Relaxed surfaces of Sm3Bi7 (Immm)

Miller indices refer to the conventional cell with roughly a = 4.3 Å, b = 15.2 Å, c = 19.2 Å. A slab's termination, or an adsorbate's site, needn't be the most stable one. Unless it was free, the lattice is the bulk crystal's, which may come from another functional.

A (001) slab (28 Bi and 12 Sm atoms), relaxed in r2SCAN+rVV10 with the first 20 atoms held:
40
Lattice="4.2882 0 0 0 15.2112 0 0 0 34.4775" pbc="T T F"
Bi 2.144 0 13.433
Bi 2.144 4.382 13.498
Bi 2.144 10.829 13.498
Sm 2.144 7.606 13.957
Sm 0 2.09 14.72
Sm 0 13.121 14.72
Bi 0 5.465 15.588
Bi 0 9.746 15.588
Bi 0 0 17.239
Bi 2.144 2.442 17.239
Bi 2.144 7.606 17.239
Bi 2.144 12.769 17.239
Bi 0 5.465 18.889
Bi 0 9.746 18.889
Sm 0 2.09 19.758
Sm 0 13.121 19.758
Sm 2.144 7.606 20.52
Bi 2.144 0 21.044
Bi 2.144 4.382 20.979
Bi 2.144 10.829 20.979
Bi 0 5.559 7.603
Bi 2.144 7.622 7.759
Bi 2.144 2.237 9.347
Bi 2.144 12.933 9.318
Sm 2.144 5.531 10.315
Sm 2.144 9.667 10.408
Sm 0 15.203 10.988
Bi 0 12.038 11.343
Bi 0 3.16 11.352
Bi 0 7.621 11.551
Bi 0 3.164 23.004
Bi 0 11.992 22.994
Bi 0 7.561 23.201
Sm 0 0.012 23.403
Sm 2.144 5.388 24.002
Sm 2.144 9.805 24.161
Bi 2.144 2.026 25.272
Bi 2.144 13.001 25.597
Bi 0 10.955 26.61
Bi 0 0.189 26.663

A (001) slab (28 Bi and 12 Sm atoms), relaxed in r2SCAN+rVV10 with the first 17 atoms held:
40
Lattice="4.2882 0 0 0 15.2112 0 0 0 32.827" pbc="T T F"
Bi 2.144 0 13.433
Bi 2.144 4.382 13.498
Bi 2.144 10.829 13.498
Sm 2.144 7.606 13.957
Sm 0 2.09 14.72
Sm 0 13.121 14.72
Bi 0 5.465 15.588
Bi 0 9.746 15.588
Bi 0 0 17.239
Bi 2.144 2.442 17.239
Bi 2.144 7.606 17.239
Bi 2.144 12.769 17.239
Bi 0 5.465 18.889
Bi 0 9.746 18.889
Sm 0 2.09 19.758
Sm 0 13.121 19.758
Sm 2.144 7.606 20.52
Bi 2.144 7.606 7.717
Bi 0 0 7.754
Bi 0 5.212 7.755
Bi 0 9.999 7.755
Bi 2.144 1.988 9.164
Bi 2.144 13.223 9.164
Sm 2.144 5.565 10.342
Sm 2.144 9.646 10.342
Sm 0 0 11.082
Bi 0 3.221 11.406
Bi 0 11.99 11.406
Bi 0 7.606 11.586
Bi 2.144 4.374 20.936
Bi 2.144 10.837 20.936
Bi 2.144 0 21.111
Bi 0 3.125 23.074
Bi 0 12.086 23.074
Bi 0 7.606 23.221
Sm 0 0 23.54
Sm 2.144 5.387 23.952
Sm 2.144 9.824 23.952
Bi 2.144 2.271 25.159
Bi 2.144 12.94 25.159

A (010) slab (28 Bi and 12 Sm atoms), relaxed in r2SCAN+rVV10:
40
Lattice="4.2882 0 0 0 19.0175 0 0 0 29.5134" pbc="T T F"
Bi 0 4.046 7.712
Bi 0 14.972 7.712
Bi 2.144 2.018 8.336
Bi 2.144 17 8.336
Bi 2.144 9.509 8.479
Sm 0 7.122 9.095
Sm 0 11.895 9.095
Bi 0 0 10.81
Sm 0 3.297 10.867
Sm 0 15.721 10.867
Bi 2.144 5.746 11.005
Bi 2.144 13.271 11.005
Bi 0 9.509 11.211
Bi 2.144 1.677 12.956
Bi 2.144 17.341 12.956
Sm 0 6.955 13.163
Sm 0 12.063 13.163
Bi 2.144 9.509 13.526
Bi 0 3.743 14.093
Bi 0 15.275 14.093
Bi 2.144 5.766 15.42
Bi 2.144 13.251 15.42
Bi 0 0 15.987
Sm 2.144 2.554 16.35
Sm 2.144 16.463 16.35
Bi 0 7.832 16.558
Bi 0 11.186 16.558
Bi 2.144 0 18.302
Bi 0 3.762 18.508
Bi 0 15.255 18.508
Sm 2.144 6.212 18.647
Sm 2.144 12.806 18.647
Bi 2.144 9.509 18.704
Sm 2.144 2.387 20.419
Sm 2.144 16.631 20.419
Bi 0 0 21.034
Bi 0 7.491 21.178
Bi 0 11.526 21.178
Bi 2.144 5.463 21.802
Bi 2.144 13.554 21.802

A (105) slab (56 Bi and 24 Sm atoms), relaxed in r2SCAN+rVV10 with the first 36 atoms held:
80
Lattice="15.2112 0 0 -7.6056 14.3299 0 0 0 25.8811" pbc="T T F"
Sm 5.515 6.484 11.536
Sm 9.696 6.484 11.536
Sm 7.606 12.152 11.608
Bi 2.141 0.509 11.81
Bi 13.071 0.509 11.81
Bi 0 3.208 11.998
Bi 5.164 3.208 11.998
Bi 10.047 3.208 11.998
Bi -3.224 8.898 12.045
Bi 3.224 8.898 12.045
Bi 7.606 8.941 11.997
Bi -4.382 11.848 11.951
Bi 0 11.805 12
Bi 4.382 11.848 11.951
Bi -2.141 5.907 12.186
Bi 2.141 5.907 12.186
Sm 0 8.594 12.389
Sm -2.09 14.262 12.46
Sm 2.09 14.262 12.46
Bi 7.606 4.812 13.421
Sm 5.515 9.692 14.382
Sm 9.696 9.692 14.382
Sm 0 1.031 14.453
Bi 2.141 3.717 14.656
Bi 13.071 3.717 14.656
Bi 3.224 0.726 14.797
Bi 7.606 0.683 14.845
Bi 11.987 0.726 14.797
Bi 0 6.416 14.844
Bi 5.164 6.416 14.844
Bi 10.047 6.416 14.844
Bi 7.606 12.149 14.842
Bi -3.224 12.106 14.891
Bi 3.224 12.106 14.891
Bi -2.141 9.116 15.032
Bi 2.141 9.116 15.032
Bi 0 12.956 7.674
Bi -5.415 11.542 8.948
Bi 5.415 11.542 8.948
Sm 5.443 3.275 8.959
Sm 9.768 3.275 8.959
Bi 7.606 5.653 9.022
Sm 7.606 8.896 8.968
Bi 7.606 14.022 9.015
Bi 3.165 5.548 9.148
Bi 12.046 5.548 9.148
Bi -4.255 8.601 9.078
Bi 4.255 8.601 9.078
Bi -2.369 14.308 9.055
Bi 2.369 14.308 9.055
Bi 0 8.509 9.154
Bi 1.95 2.583 9.347
Bi 13.261 2.583 9.347
Sm 0 5.406 9.708
Sm -2.028 11.095 9.702
Sm 2.028 11.095 9.702
Bi 7.606 1.534 10.585
Sm 0 11.831 15.194
Sm 5.474 3.165 15.361
Sm 9.737 3.165 15.361
Bi 7.606 7.999 16.084
Sm 0 4.18 17.146
Sm -5.518 12.931 17.099
Sm 5.518 12.931 17.099
Bi -1.927 7.067 17.532
Bi 1.927 7.067 17.532
Bi 0 1.026 17.728
Bi 3.169 4.139 17.695
Bi 12.042 4.139 17.695
Bi 4.276 1.054 17.779
Bi 10.935 1.054 17.779
Bi 7.606 4.044 17.837
Bi 0 9.977 17.789
Sm 7.606 0.748 17.866
Sm 5.465 6.446 17.886
Sm 9.746 6.446 17.886
Bi -2.193 12.439 17.883
Bi 2.193 12.439 17.883
Bi 5.954 9.775 18.06
Bi 9.257 9.775 18.06

A (013) slab (56 Bi and 24 Sm atoms), relaxed in r2SCAN+rVV10:
80
Lattice="4.2882 0 0 0 49.4377 0 0 0 27.1628" pbc="T T F"
Bi 0 48.919 7.961
Sm 0 30.83 8.127
Sm 2.144 5.994 8.231
Bi 2.144 33.04 8.243
Bi 0 8.203 8.326
Bi 0 27.411 8.31
Bi 2.144 2.447 8.495
Bi 0 37.082 8.636
Bi 2.144 12.263 8.724
Bi 0 44.765 9.531
Sm 2.144 39.569 9.596
Sm 0 14.716 9.74
Bi 2.144 47.74 9.727
Bi 2.144 19.875 9.778
Bi 0 4.2 9.945
Bi 2.144 29.033 9.853
Bi 0 23.16 10.14
Sm 0 34.186 10.282
Sm 2.144 9.342 10.377
Bi 2.144 42.675 10.437
Bi 0 17.835 10.595
Sm 2.144 25.963 10.663
Sm 0 1.166 10.82
Bi 2.144 36.729 10.884
Bi 0 11.864 10.975
Bi 0 31.073 11.343
Bi 2.144 6.253 11.464
Bi 0 40.243 11.742
Bi 2.144 15.352 11.898
Sm 2.144 45.328 12.172
Sm 0 20.515 12.312
Bi 2.144 23.207 12.292
Bi 0 47.888 12.516
Bi 2.144 32.971 12.725
Bi 0 8.091 12.835
Bi 0 26.947 12.849
Bi 2.144 2.144 13.02
Sm 2.144 29.383 13.311
Sm 0 4.544 13.422
Bi 2.144 10.679 13.609
Bi 0 35.396 13.554
Sm 2.144 41.531 13.741
Sm 0 16.692 13.852
Bi 0 43.931 14.142
Bi 2.144 19.128 14.314
Bi 2.144 37.985 14.328
Bi 0 13.104 14.438
Bi 2.144 47.625 14.647
Bi 0 22.868 14.871
Sm 2.144 25.56 14.851
Sm 0 0.748 14.99
Bi 0 30.723 15.265
Bi 2.144 5.832 15.421
Bi 0 39.823 15.699
Bi 2.144 15.002 15.819
Bi 2.144 34.211 16.188
Bi 0 9.346 16.278
Sm 2.144 44.909 16.342
Sm 0 20.112 16.499
Bi 2.144 28.24 16.568
Bi 0 3.401 16.726
Sm 0 36.733 16.786
Sm 2.144 11.889 16.881
Bi 2.144 22.915 17.023
Bi 2.144 41.875 17.218
Bi 0 17.042 17.31
Bi 0 26.2 17.385
Sm 2.144 31.359 17.423
Bi 0 47.773 17.436
Bi 2.144 1.311 17.632
Sm 0 6.506 17.566
Bi 0 33.812 18.439
Bi 2.144 8.993 18.527
Bi 0 43.628 18.668
Bi 2.144 37.873 18.837
Bi 0 13.035 18.92
Bi 2.144 18.664 18.853
Sm 0 40.081 18.932
Sm 2.144 15.245 19.036
Bi 2.144 46.594 19.201

A (121) slab (42 Bi and 18 Sm atoms), relaxed in r2SCAN+rVV10 with the first 24 atoms held:
60
Lattice="12.3636 0 0 1.519 13.6868 0 0 0 26.8994" pbc="T T F"
Bi 3.952 12.563 11.395
Bi 1.471 2.817 11.453
Bi 6.016 3.928 11.739
Bi 8.381 13.358 11.839
Sm 1.037 6.195 11.94
Bi 11.296 0.805 12.089
Sm 5.174 7.151 12.232
Bi 10.876 4.196 12.572
Sm 4.215 1.24 12.912
Bi 10.457 7.586 13.055
Sm 8.352 2.196 13.205
Bi 2.527 8.72 13.306
Bi 3.373 4.464 13.405
Bi 7.918 5.574 13.691
Bi 6.956 9.516 13.749
Sm 1.859 11.857 13.883
Bi 11.026 10.585 13.963
Bi 5.082 12.088 14.405
Bi 11.502 13.592 14.847
Sm 8.305 12.319 14.927
Bi 1.689 0.974 15.061
Bi 0.727 4.915 15.118
Bi 5.273 6.026 15.405
Bi 6.118 1.769 15.504
Bi 4.707 10.723 7.713
Bi 6.684 1.815 7.838
Bi 12.825 11.643 8.21
Bi 3.051 13.235 8.536
Bi 11.465 2.24 8.621
Sm 1.609 4.175 8.658
Sm 5.9 5.109 8.845
Sm 6.462 12.973 9.378
Bi 3.247 6.668 9.526
Sm 9.167 0.24 9.627
Bi 4.102 2.323 9.554
Bi 11.092 5.31 9.609
Bi 8.472 3.345 9.852
Bi 7.663 7.493 9.926
Sm 2.512 9.781 10.143
Bi 11.691 8.529 10.17
Bi 5.813 9.934 10.457
Bi 12.201 11.436 11.143
Sm 9.025 10.059 11.38
Sm 12.766 8.165 15.48
Sm 4.264 9.137 15.843
Bi 10.45 2.822 16.233
Bi 9.947 6.678 16.244
Sm 3.598 3.335 16.481
Bi 7.648 8.814 16.604
Sm 7.65 4.328 16.666
Bi 10.547 10.039 16.971
Bi 1.669 10.708 16.985
Bi 2.663 6.374 17.127
Bi 5.866 11.651 17.373
Sm 13.392 13.671 17.376
Bi 2.635 0.545 17.964
Bi 10.241 12.979 18.044
Sm 5.909 0.64 18.343
Bi 9.018 2.267 18.962
Bi 6.244 3.568 19.35

A (001) slab (56 Bi and 24 Sm atoms), relaxed in r2SCAN+rVV10:
80
Lattice="4.2882 0 0 0 30.4224 0 0 0 34.4775" pbc="T T F"
Bi 0 30.041 7.534
Bi 0 9.775 7.558
Bi 2.144 7.704 7.774
Bi 0 4.189 8.288
Bi 2.144 1.714 8.724
Bi 2.144 28.395 9.237
Bi 2.144 13.026 9.32
Bi 2.144 17.552 9.296
Sm 2.144 9.757 10.306
Sm 2.144 5.739 10.405
Sm 2.144 20.66 10.508
Sm 2.144 25.115 10.517
Sm 0 0.019 10.948
Sm 0 15.254 10.942
Bi 0 3.25 11.203
Bi 0 22.894 11.224
Bi 0 12.113 11.334
Bi 0 18.389 11.378
Bi 0 27.306 11.453
Bi 0 7.742 11.606
Bi 2.144 0.087 13.373
Bi 2.144 4.409 13.421
Bi 2.144 15.282 13.368
Bi 2.144 10.863 13.501
Bi 2.144 19.641 13.519
Bi 2.144 26.13 13.565
Sm 2.144 22.887 13.942
Sm 2.144 7.649 14.011
Sm 0 13.187 14.69
Sm 0 17.355 14.726
Sm 0 28.418 14.703
Sm 0 2.145 14.762
Bi 0 5.47 15.541
Bi 0 9.853 15.527
Bi 0 20.757 15.53
Bi 0 24.975 15.57
Bi 0 0.018 17.239
Bi 2.144 2.5 17.239
Bi 2.144 7.662 17.239
Bi 2.144 12.838 17.239
Bi 0 15.253 17.239
Bi 2.144 17.724 17.239
Bi 2.144 22.728 17.239
Bi 2.144 28.006 17.239
Bi 0 5.47 18.937
Bi 0 20.757 18.948
Bi 0 24.975 18.908
Bi 0 9.853 18.95
Sm 0 2.145 19.715
Sm 0 13.187 19.788
Sm 0 17.355 19.751
Sm 0 28.418 19.775
Sm 2.144 7.649 20.467
Sm 2.144 22.887 20.536
Bi 2.144 26.13 20.913
Bi 2.144 10.863 20.977
Bi 2.144 19.641 20.959
Bi 2.144 0.087 21.105
Bi 2.144 4.409 21.056
Bi 2.144 15.282 21.11
Bi 0 7.742 22.871
Bi 0 27.306 23.024
Bi 0 12.113 23.144
Bi 0 18.389 23.1
Bi 0 3.25 23.275
Bi 0 22.894 23.254
Sm 0 0.019 23.53
Sm 0 15.254 23.536
Sm 2.144 20.66 23.969
Sm 2.144 25.115 23.96
Sm 2.144 5.739 24.072
Sm 2.144 9.757 24.172
Bi 2.144 13.026 25.157
Bi 2.144 17.552 25.182
Bi 2.144 28.395 25.24
Bi 2.144 1.714 25.753
Bi 0 4.189 26.19
Bi 2.144 7.704 26.704
Bi 0 9.775 26.92
Bi 0 30.041 26.944
